Relaxed structures: Fm-3m BaF2(110) on I-42d AgGaS2(101)

4 cells of BaF2(110) on 3 of AgGaS2(101), with [1-11] along [1-3-1]; the film is strained by −1.2% and −4.1% in the plane and +2.6% along its normal. The learned potential PET-MAD placed the film on the substrate, for up to three pairs of terminations. DFT then relaxed up to 6 Å on each side of the interface, with the rest of the substrate held and the rest of the film rigid, and the same atoms of each slab alone.

The interface (30 Ag, 36 Ba, 72 F, 30 Ga and 60 S atoms), relaxed in r2SCAN+rVV10:
228
Lattice="8.6019 5.9002 0 -8.6019 5.9002 0 0 0 57.6" pbc="T T F"
S -4.865 5.686 6.775
S 0.87 5.686 6.775
S 6.604 5.686 6.775
Ag -3.048 4.28 7.236
Ag 2.686 4.28 7.236
Ag -0.181 10.181 7.236
Ag -0.281 1.109 8.02
Ag -3.148 7.009 8.02
Ag 2.586 7.009 8.02
S -1.318 3.369 8.549
S 4.417 3.369 8.549
S 1.549 9.27 8.549
Ga -5.654 5.209 8.813
Ga 0.08 5.209 8.813
Ga 5.815 5.209 8.813
S -6.923 6.991 9.54
S -1.188 6.991 9.54
S 4.547 6.991 9.54
Ga -2.871 2.936 10.193
Ga 2.863 2.936 10.193
Ga -0.004 8.836 10.193
S -4.309 4.65 10.61
S 1.426 4.65 10.61
S -1.441 10.55 10.61
Ag 0.019 0.664 11.414
Ag -2.848 6.564 11.414
Ag 2.886 6.564 11.414
S -1.651 2.476 12.057
S -4.518 8.376 12.057
S 1.216 8.376 12.057
Ag -5.735 4.3 12.684
Ag 0 4.3 12.684
Ag 5.735 4.3 12.684
S -7.168 6.229 13.5
S -1.434 6.229 13.5
S 4.301 6.229 13.5
Ga -2.867 2.046 13.937
Ga 2.867 2.046 13.937
Ga 0 7.947 13.937
S -4.084 3.87 14.563
S 1.651 3.87 14.563
S -1.216 9.77 14.563
Ga -2.867 5.693 15.19
Ga 2.867 5.693 15.19
Ga 0 11.593 15.19
S -1.434 1.511 15.626
S -4.301 7.411 15.626
S 1.434 7.411 15.626
Ag 0 3.44 16.443
Ag -2.867 9.34 16.443
Ag 2.867 9.34 16.443
S -7.386 5.263 17.069
S -1.651 5.263 17.069
S 4.084 5.263 17.069
Ag -5.735 7.087 17.695
Ag 0 7.087 17.695
Ag 5.735 7.087 17.695
S -4.301 3.115 18.512
S 1.434 3.115 18.512
S -1.434 9.015 18.512
Ga -2.867 4.833 18.948
Ga 2.867 4.833 18.948
Ga 0 10.733 18.948
S -4.084 6.657 19.575
S 1.651 6.657 19.575
S 7.386 6.657 19.575
Ga 0 2.58 20.201
Ga -2.867 8.48 20.201
Ga 2.867 8.48 20.201
S -1.434 4.298 20.638
S 4.301 4.298 20.638
S 1.434 10.198 20.638
Ag -5.735 6.227 21.455
Ag 0 6.227 21.455
Ag 5.735 6.227 21.455
S 1.216 2.15 22.081
S -1.651 8.05 22.081
S 4.084 8.05 22.081
Ag -2.867 3.973 22.707
Ag 2.867 3.973 22.707
Ag 0 9.873 22.707
S -4.301 5.902 23.524
S 1.434 5.902 23.524
S 7.168 5.902 23.524
Ga 0 1.72 23.96
Ga -2.867 7.62 23.96
Ga 2.867 7.62 23.96
S -1.217 3.543 24.587
S 4.518 3.543 24.587
S 1.651 9.443 24.587
Ga -5.735 5.367 25.213
Ga 0 5.367 25.213
Ga 5.735 5.367 25.213
S 4.304 7.083 25.64
S 1.43 1.178 25.652
S -1.43 7.092 25.663
Ag -2.937 3.166 26.416
Ag 2.846 3.13 26.464
Ag 0.038 9.014 26.546
S 1.176 4.939 27.101
S 6.947 4.943 27.087
S -4.526 4.976 27.108
Ag 2.982 6.57 27.721
Ag 0.106 0.767 27.795
Ag -2.794 6.728 27.798
S -1.415 2.733 28.389
S 1.589 8.591 28.509
S -4.266 8.696 28.498
Ga -0.04 4.462 28.975
Ga 5.728 4.559 28.994
Ga -5.652 4.516 29.055
Ga -0.342 8.291 29.54
S -6.925 6.273 29.709
S 4.479 6.29 29.701
S -1.248 6.273 29.79
Ga -2.864 2.275 30.036
Ga 2.766 2.363 30.062
S -1.368 9.91 30.596
S -4.245 3.908 30.692
S 1.27 3.894 30.68
F -1.966 1.763 31.586
F -5.019 8.007 31.689
Ba 0.388 0.443 32.757
Ba -3.563 6.214 32.918
Ba 0.508 6.212 33.036
Ba 4.587 6.279 33.004
F 2.527 7.787 33.033
F -1.554 4.648 33.07
F -1.539 7.73 33.117
F 2.634 4.779 33.237
F -5.979 5.494 33.374
F 6.877 5.431 33.54
F 0.479 1.851 34.919
F -3.846 7.719 35.104
F 4.824 7.771 35.107
Ba 2.63 9.346 35.099
F 0.479 10.782 35.139
F -3.729 4.852 35.194
F 0.511 7.757 35.213
Ba -1.665 9.285 35.166
Ba 2.645 3.315 35.264
Ba -1.646 3.357 35.256
F 0.494 4.833 35.272
F 4.715 4.837 35.255
Ba 0.485 0.377 37.386
F -1.637 1.9 37.428
F 2.616 1.884 37.446
F -5.959 4.82 37.409
F -1.651 4.809 37.418
F 2.636 4.799 37.422
F 6.935 4.82 37.433
Ba -3.806 6.313 37.412
Ba 4.782 6.325 37.415
Ba 0.504 6.353 37.429
F -1.677 7.825 37.413
F 2.663 7.852 37.383
F 0.491 1.871 39.655
Ba -1.66 3.37 39.654
Ba 2.641 3.37 39.654
F -3.81 4.87 39.655
F 0.491 4.87 39.655
F 4.792 4.87 39.655
F -3.811 7.771 39.655
F 0.491 7.771 39.655
F 4.791 7.771 39.655
Ba -1.66 9.271 39.654
Ba 2.641 9.271 39.654
F 0.49 10.77 39.655
Ba 0.49 0.42 41.888
F -1.66 1.92 41.888
F 2.641 1.92 41.888
F -5.961 4.821 41.888
F -1.66 4.821 41.888
F 2.641 4.821 41.888
F 6.942 4.821 41.888
Ba -3.811 6.321 41.888
Ba 0.49 6.321 41.888
Ba 4.791 6.321 41.888
F -1.66 7.82 41.888
F 2.641 7.82 41.888
F 0.491 1.871 44.121
Ba -1.66 3.37 44.121
Ba 2.641 3.37 44.121
F -3.81 4.87 44.121
F 0.491 4.87 44.121
F 4.792 4.87 44.121
F -3.811 7.771 44.121
F 0.491 7.771 44.121
F 4.791 7.771 44.121
Ba -1.66 9.271 44.121
Ba 2.641 9.271 44.121
F 0.49 10.77 44.121
Ba 0.488 0.421 46.348
Ba -3.813 6.321 46.348
Ba 0.488 6.321 46.348
Ba 4.789 6.321 46.348
F -1.661 1.926 46.371
F 2.64 1.926 46.371
F -5.96 4.814 46.372
F -1.66 4.814 46.372
F 2.641 4.814 46.372
F 6.942 4.814 46.372
F -1.661 7.826 46.371
F 2.64 7.826 46.371
F 0.489 1.857 48.597
F -3.813 4.884 48.597
F 0.488 4.884 48.597
F 4.789 4.884 48.597
F -3.812 7.757 48.597
F 0.489 7.757 48.597
F 4.79 7.757 48.597
F 0.488 10.784 48.597
Ba -1.663 3.371 48.653
Ba 2.637 3.371 48.653
Ba -1.664 9.271 48.653
Ba 2.637 9.271 48.653
Ba 0.488 0.419 50.723
Ba -3.813 6.319 50.723
Ba 0.488 6.319 50.723
Ba 4.789 6.319 50.723
F -1.661 1.833 50.787
F 2.64 1.833 50.787
F -5.961 4.9 50.798
F -1.66 4.9 50.798
F 2.64 4.9 50.798
F 6.941 4.9 50.798
F -1.661 7.734 50.787
F 2.64 7.734 50.787

The strained slab of Fm-3m BaF2(110) alone (36 Ba and 72 F atoms), relaxed in r2SCAN+rVV10:
108
Lattice="8.6019 5.9002 0 -8.6019 5.9002 0 0 0 32" pbc="T T F"
F -1.665 1.847 7.106
F 2.634 1.847 7.107
F -5.966 4.896 7.104
F -1.666 4.896 7.104
F 2.635 4.896 7.103
F 6.935 4.896 7.105
F -1.666 7.748 7.108
F 2.635 7.748 7.108
Ba 0.485 0.421 7.16
Ba -3.816 6.323 7.161
Ba 0.484 6.324 7.16
Ba 4.785 6.323 7.161
Ba -1.666 3.373 9.24
Ba 2.634 3.373 9.239
Ba -1.667 9.274 9.242
Ba 2.635 9.273 9.242
F 0.485 1.857 9.292
F -3.816 4.889 9.293
F 0.485 4.889 9.292
F 4.785 4.889 9.293
F -3.817 7.758 9.293
F 0.484 7.758 9.294
F 4.786 7.758 9.293
F 0.485 10.789 9.292
Ba 0.485 0.424 11.543
F -1.665 1.929 11.522
F 2.635 1.929 11.522
F -5.966 4.818 11.522
F -1.665 4.818 11.522
F 2.635 4.818 11.522
F 6.937 4.818 11.522
Ba -3.816 6.324 11.544
Ba 0.484 6.323 11.544
Ba 4.785 6.324 11.544
F -1.666 7.829 11.523
F 2.636 7.829 11.522
F 0.486 1.874 13.768
Ba -1.665 3.373 13.768
Ba 2.636 3.373 13.768
F -3.815 4.873 13.768
F 0.486 4.873 13.768
F 4.787 4.873 13.768
F -3.815 7.774 13.768
F 0.486 7.774 13.768
F 4.787 7.774 13.768
Ba -1.665 9.274 13.768
Ba 2.636 9.274 13.768
F 0.486 10.773 13.768
Ba 0.486 0.423 16.001
F -1.665 1.923 16.001
F 2.636 1.923 16.001
F -5.965 4.824 16.001
F -1.665 4.824 16.001
F 2.637 4.824 16.001
F 6.937 4.824 16.001
Ba -3.815 6.324 16.001
Ba 0.486 6.324 16.001
Ba 4.787 6.324 16.001
F -1.665 7.823 16.001
F 2.636 7.823 16.001
F 0.486 1.874 18.235
Ba -1.665 3.373 18.234
Ba 2.636 3.373 18.234
F -3.815 4.873 18.234
F 0.486 4.873 18.234
F 4.787 4.873 18.234
F -3.815 7.774 18.235
F 0.486 7.774 18.235
F 4.787 7.774 18.235
Ba -1.665 9.274 18.234
Ba 2.636 9.274 18.234
F 0.486 10.773 18.234
Ba 0.484 0.423 20.461
F -1.666 1.929 20.485
F 2.635 1.929 20.485
F -5.965 4.817 20.485
F -1.664 4.817 20.485
F 2.637 4.817 20.485
F 6.938 4.817 20.485
Ba -3.817 6.324 20.461
Ba 0.484 6.324 20.461
Ba 4.785 6.324 20.461
F -1.666 7.829 20.485
F 2.635 7.829 20.485
F 0.485 1.86 22.71
F -3.818 4.887 22.711
F 0.483 4.887 22.711
F 4.784 4.887 22.711
F -3.816 7.76 22.71
F 0.485 7.76 22.71
F 4.786 7.76 22.71
F 0.483 10.787 22.711
Ba -1.668 3.374 22.766
Ba 2.633 3.374 22.766
Ba -1.668 9.274 22.766
Ba 2.633 9.274 22.766
Ba 0.484 0.422 24.836
Ba -3.817 6.322 24.836
Ba 0.484 6.322 24.836
Ba 4.785 6.322 24.836
F -1.666 1.836 24.9
F 2.635 1.837 24.9
F -5.966 4.903 24.911
F -1.665 4.903 24.911
F 2.636 4.903 24.911
F 6.937 4.903 24.911
F -1.666 7.737 24.9
F 2.635 7.737 24.9

The interface (30 Ag, 36 Ba, 72 F, 30 Ga and 60 S atoms), relaxed in r2SCAN+rVV10:
228
Lattice="8.6019 5.9002 0 -8.6019 5.9002 0 0 0 57.6" pbc="T T F"
S -1.351 3.413 6.879
S 4.384 3.413 6.879
S 1.516 9.313 6.879
S 1.589 1.16 7.675
S -1.278 7.06 7.675
S 4.456 7.06 7.675
Ga -6.075 5.062 7.89
Ga -0.341 5.062 7.89
Ga 5.394 5.062 7.89
Ga -2.862 2.864 8.445
Ga 2.873 2.864 8.445
Ga 0.006 8.764 8.445
S -4.18 4.713 9.005
S 1.555 4.713 9.005
S -1.312 10.613 9.005
Ag 0.126 0.816 9.714
Ag -2.741 6.716 9.714
Ag 2.994 6.716 9.714
S -1.677 2.475 10.384
S -4.544 8.375 10.384
S 1.191 8.375 10.384
Ag -5.741 4.291 10.978
Ag -0.007 4.291 10.978
Ag 5.728 4.291 10.978
S -7.168 6.229 11.832
S -1.434 6.229 11.832
S 4.301 6.229 11.832
Ga -2.867 2.046 12.269
Ga 2.867 2.046 12.269
Ga 0 7.947 12.269
S -4.084 3.87 12.895
S 1.651 3.87 12.895
S -1.216 9.77 12.895
Ga -2.867 5.693 13.522
Ga 2.867 5.693 13.522
Ga 0 11.593 13.522
S -1.434 1.511 13.958
S -4.301 7.411 13.958
S 1.434 7.411 13.958
Ag 0 3.44 14.775
Ag -2.867 9.34 14.775
Ag 2.867 9.34 14.775
S -7.386 5.263 15.401
S -1.651 5.263 15.401
S 4.084 5.263 15.401
Ag -5.735 7.087 16.028
Ag 0 7.087 16.028
Ag 5.735 7.087 16.028
S -4.301 3.115 16.844
S 1.434 3.115 16.844
S -1.434 9.015 16.844
Ga -2.867 4.833 17.281
Ga 2.867 4.833 17.281
Ga 0 10.733 17.281
S -4.084 6.657 17.907
S 1.651 6.657 17.907
S 7.386 6.657 17.907
Ga 0 2.58 18.534
Ga -2.867 8.48 18.534
Ga 2.867 8.48 18.534
S -1.434 4.298 18.97
S 4.301 4.298 18.97
S 1.434 10.198 18.97
Ag -5.735 6.227 19.787
Ag 0 6.227 19.787
Ag 5.735 6.227 19.787
S 1.216 2.15 20.413
S -1.651 8.05 20.413
S 4.084 8.05 20.413
Ag -2.867 3.973 21.04
Ag 2.867 3.973 21.04
Ag 0 9.873 21.04
S -4.301 5.902 21.856
S 1.434 5.902 21.856
S 7.168 5.902 21.856
Ga 0 1.72 22.293
Ga -2.867 7.62 22.293
Ga 2.867 7.62 22.293
S -1.217 3.543 22.919
S 4.518 3.543 22.919
S 1.651 9.443 22.919
Ga -5.735 5.367 23.546
Ga 0 5.367 23.546
Ga 5.735 5.367 23.546
S 1.434 1.184 23.982
S -1.434 7.085 23.982
S 4.301 7.085 23.982
Ag -2.867 3.113 24.799
Ag 2.867 3.113 24.799
Ag 0 9.014 24.799
S -4.518 4.937 25.425
S 1.216 4.937 25.425
S 6.951 4.937 25.425
Ag -2.944 6.801 26.001
Ag -0.012 0.863 26.072
Ag 2.951 6.702 26.131
S 1.463 8.669 26.85
S -4.275 8.776 26.834
S -1.463 2.802 26.857
Ga -5.687 4.454 27.33
Ga -0.018 4.489 27.293
Ga 5.755 4.556 27.345
S -1.255 6.338 27.82
S -6.83 6.358 27.829
S 4.618 6.403 28.058
Ga 2.925 2.345 28.537
Ga -0.009 8.135 28.523
Ga -2.653 2.294 28.744
S 1.409 4.003 28.983
S -1.374 9.917 29.001
S -4.257 3.988 29.101
Ag -0.182 0.391 29.276
Ag -3.206 6.317 29.333
Ag 2.513 6.284 29.32
S 0.719 7.542 30.531
S -4.841 7.799 30.541
Ag 2.627 8.99 30.534
S -1.581 1.889 30.634
Ag -2.505 8.628 30.805
Ag 0.91 2.384 31.05
F 1.699 3.861 32.739
F -2.467 6.992 32.744
F 1.892 9.858 32.712
F -2.516 9.792 32.809
Ba -0.404 5.426 32.854
Ba 3.902 5.377 32.878
Ba -4.656 5.517 32.897
F -6.934 6.888 32.898
Ba -0.405 11.294 32.895
F -2.584 4.075 32.993
F 1.81 6.715 33.135
F 6.029 6.621 33.286
F 3.911 3.996 35.031
Ba 1.779 8.39 35.049
F -0.374 9.898 35.046
F -0.348 0.971 35.077
Ba -2.548 2.504 35.076
Ba 1.748 2.501 35.068
F -4.718 4.043 35.073
F -0.366 4.015 35.062
F -4.678 6.908 35.056
F -0.419 6.876 35.05
F 3.894 6.878 35.106
Ba -2.524 8.389 35.06
F -2.537 3.962 37.327
F 1.768 3.951 37.305
Ba -4.69 5.451 37.326
Ba -0.384 5.456 37.314
Ba 3.917 5.457 37.313
F -6.833 6.961 37.306
F -2.54 6.959 37.303
F 1.759 6.963 37.307
F 6.071 6.953 37.33
F -2.534 9.843 37.288
F 1.76 9.853 37.312
Ba -0.386 11.354 37.319
F -0.385 1.005 39.55
Ba -2.536 2.505 39.55
Ba 1.765 2.505 39.55
F -4.686 4.004 39.55
F -0.385 4.004 39.55
F 3.916 4.004 39.55
F -4.686 6.905 39.55
F -0.385 6.905 39.55
F 3.916 6.905 39.55
Ba -2.536 8.405 39.55
Ba 1.765 8.405 39.55
F -0.385 9.905 39.55
F -2.536 3.955 41.784
F 1.765 3.955 41.784
Ba -4.687 5.455 41.784
Ba -0.386 5.455 41.784
Ba 3.915 5.455 41.784
F -6.837 6.954 41.784
F -2.536 6.954 41.784
F 1.765 6.954 41.784
F 6.066 6.954 41.784
F -2.536 9.855 41.784
F 1.765 9.855 41.784
Ba -0.386 11.355 41.784
F -0.385 1.005 44.017
Ba -2.536 2.505 44.017
Ba 1.765 2.505 44.017
F -4.686 4.004 44.017
F -0.385 4.004 44.017
F 3.916 4.004 44.017
F -4.686 6.905 44.017
F -0.385 6.905 44.017
F 3.916 6.905 44.017
Ba -2.536 8.405 44.017
Ba 1.765 8.405 44.017
F -0.385 9.905 44.017
Ba -4.688 5.455 46.244
Ba -0.387 5.455 46.244
Ba 3.914 5.455 46.244
Ba -0.387 11.355 46.244
F -2.535 3.948 46.268
F 1.766 3.948 46.268
F -6.838 6.96 46.267
F -2.537 6.96 46.267
F 1.764 6.96 46.267
F 6.065 6.96 46.267
F -2.535 9.848 46.268
F 1.766 9.848 46.268
F -0.386 0.991 48.492
Ba -2.539 2.505 48.549
Ba 1.762 2.505 48.549
F -4.689 4.018 48.493
F -0.388 4.018 48.493
F 3.913 4.018 48.493
F -4.688 6.891 48.492
F -0.386 6.891 48.492
F 3.915 6.891 48.492
Ba -2.539 8.405 48.549
Ba 1.762 8.405 48.549
F -0.388 9.918 48.493
Ba -4.688 5.453 50.619
Ba -0.387 5.453 50.619
Ba 3.913 5.453 50.619
Ba -0.388 11.353 50.619
F -2.536 4.034 50.694
F 1.765 4.034 50.694
F -6.838 6.868 50.683
F -2.537 6.868 50.683
F 1.764 6.868 50.683
F 6.065 6.868 50.683
F -2.536 9.934 50.694
F 1.765 9.934 50.694
